Relaxed structures: monolayer phosphorene on Hf(10-10)

The learned potential PET-MAD placed the sheet on the contact. DFT then relaxed the sheet and the contact's outer planes.

The sheet on a slab of the contact (Hf48P24), relaxed in r2SCAN+rVV10:
72
Lattice="0 9.1731 0 -9.8599 0 0 0 0 28.2672" pbc="T T F"
Hf -7.395 0 7.119
Hf -2.465 0 7.119
Hf -7.395 3.058 7.119
Hf -2.465 3.058 7.119
Hf -7.395 6.115 7.119
Hf -2.465 6.115 7.119
Hf -4.93 1.529 8.107
Hf 0 1.529 8.107
Hf -4.93 4.587 8.107
Hf 0 4.587 8.107
Hf -4.93 7.644 8.107
Hf 0 7.644 8.107
Hf -7.395 1.529 9.839
Hf -2.465 1.529 9.839
Hf -7.395 4.587 9.839
Hf -2.465 4.587 9.839
Hf -7.395 7.644 9.839
Hf -2.465 7.644 9.839
Hf -4.93 0 10.943
Hf 0 0 10.943
Hf -4.93 3.058 10.943
Hf 0 3.058 10.943
Hf -4.93 6.115 10.943
Hf 0 6.115 10.943
Hf -7.395 0 12.647
Hf -2.465 0 12.647
Hf -7.395 3.058 12.647
Hf -2.465 3.058 12.647
Hf -7.395 6.115 12.647
Hf -2.465 6.115 12.647
Hf -4.93 1.529 13.781
Hf 0 1.529 13.781
Hf -4.93 4.587 13.781
Hf 0 4.587 13.781
Hf -4.93 7.644 13.781
Hf 0 7.644 13.781
Hf -7.357 1.476 15.298
Hf -2.437 4.124 15.307
Hf -7.4 7.677 15.255
Hf -7.406 4.687 15.358
Hf -2.488 7.542 15.504
Hf -2.396 1.375 16.46
Hf -5.082 3.104 16.479
Hf -0.092 5.997 16.63
Hf -9.413 2.971 16.726
Hf -4.968 6.108 16.687
Hf -9.637 8.983 16.848
Hf -5.014 9.084 16.776
P -2.595 5.317 17.442
P -7.528 6.862 17.598
P -6.246 4.587 18.253
P -8.487 4.846 18.299
P -2.544 8.771 18.365
P -4.148 2.112 18.585
P -0.956 2.144 18.645
P -0.864 7.367 18.617
P -4.292 7.481 18.691
P -7.636 2.262 18.882
P -5.913 0.887 18.979
P -9.194 0.79 19.201
P -2.577 4.975 19.742
P -4.045 3.446 20.427
P -1.002 3.574 20.41
P -5.875 4.669 20.448
P -9.013 4.799 20.494
P -2.551 0.059 20.668
P -0.959 7.685 20.906
P -7.49 7.768 20.855
P -4.3 7.871 20.916
P -7.515 3.216 20.956
P -5.961 0.133 21.109
P -9.168 9.1 21.262

The sheet on a slab of the contact (Hf60P24), relaxed in r2SCAN+rVV10:
84
Lattice="0 9.1731 0 -9.8599 0 0 0 0 31.0994" pbc="T T F"
Hf -7.395 1.529 7.122
Hf -2.465 1.529 7.122
Hf -7.395 4.587 7.122
Hf -2.465 4.587 7.122
Hf -7.395 7.644 7.122
Hf -2.465 7.644 7.122
Hf -4.93 0 8.092
Hf 0 0 8.092
Hf -4.93 3.058 8.092
Hf 0 3.058 8.092
Hf -4.93 6.115 8.092
Hf 0 6.115 8.092
Hf -7.395 0 9.851
Hf -2.465 0 9.851
Hf -7.395 3.058 9.851
Hf -2.465 3.058 9.851
Hf -7.395 6.115 9.851
Hf -2.465 6.115 9.851
Hf -4.93 1.529 10.924
Hf 0 1.529 10.924
Hf -4.93 4.587 10.924
Hf 0 4.587 10.924
Hf -4.93 7.644 10.924
Hf 0 7.644 10.924
Hf -7.395 1.529 12.676
Hf -2.465 1.529 12.676
Hf -7.395 4.587 12.676
Hf -2.465 4.587 12.676
Hf -7.395 7.644 12.676
Hf -2.465 7.644 12.676
Hf -4.93 0 13.737
Hf 0 0 13.737
Hf -4.93 3.058 13.737
Hf 0 3.058 13.737
Hf -4.93 6.115 13.737
Hf 0 6.115 13.737
Hf -7.395 0 15.467
Hf -2.465 0 15.467
Hf -7.395 3.058 15.467
Hf -2.465 3.058 15.467
Hf -7.395 6.115 15.467
Hf -2.465 6.115 15.467
Hf -4.93 1.529 16.599
Hf 0 1.529 16.599
Hf -4.93 4.587 16.599
Hf 0 4.587 16.599
Hf -4.93 7.644 16.599
Hf 0 7.644 16.599
Hf -7.35 1.486 18.116
Hf -2.435 4.155 18.113
Hf -7.397 7.682 18.078
Hf -7.401 4.687 18.178
Hf -2.483 7.567 18.319
Hf -2.372 1.419 19.323
Hf -5.056 3.117 19.293
Hf -0.088 5.998 19.44
Hf -4.953 6.119 19.505
Hf -9.401 2.974 19.554
Hf -4.981 9.098 19.594
Hf -9.639 8.993 19.662
P -2.589 5.316 20.271
P -7.523 6.864 20.417
P -6.233 4.599 21.07
P -8.48 4.858 21.12
P -2.532 8.789 21.179
P -4.143 2.128 21.409
P -0.867 7.365 21.418
P -0.939 2.169 21.487
P -4.281 7.491 21.508
P -7.628 2.262 21.698
P -5.902 0.892 21.796
P -9.189 0.797 22.021
P -2.571 4.985 22.567
P -0.99 3.593 23.246
P -4.038 3.455 23.253
P -5.867 4.677 23.266
P -8.997 4.814 23.317
P -2.54 0.056 23.493
P -0.953 7.68 23.72
P -7.478 7.771 23.664
P -4.293 7.874 23.733
P -7.506 3.225 23.771
P -5.952 0.139 23.925
P -9.161 9.094 24.077
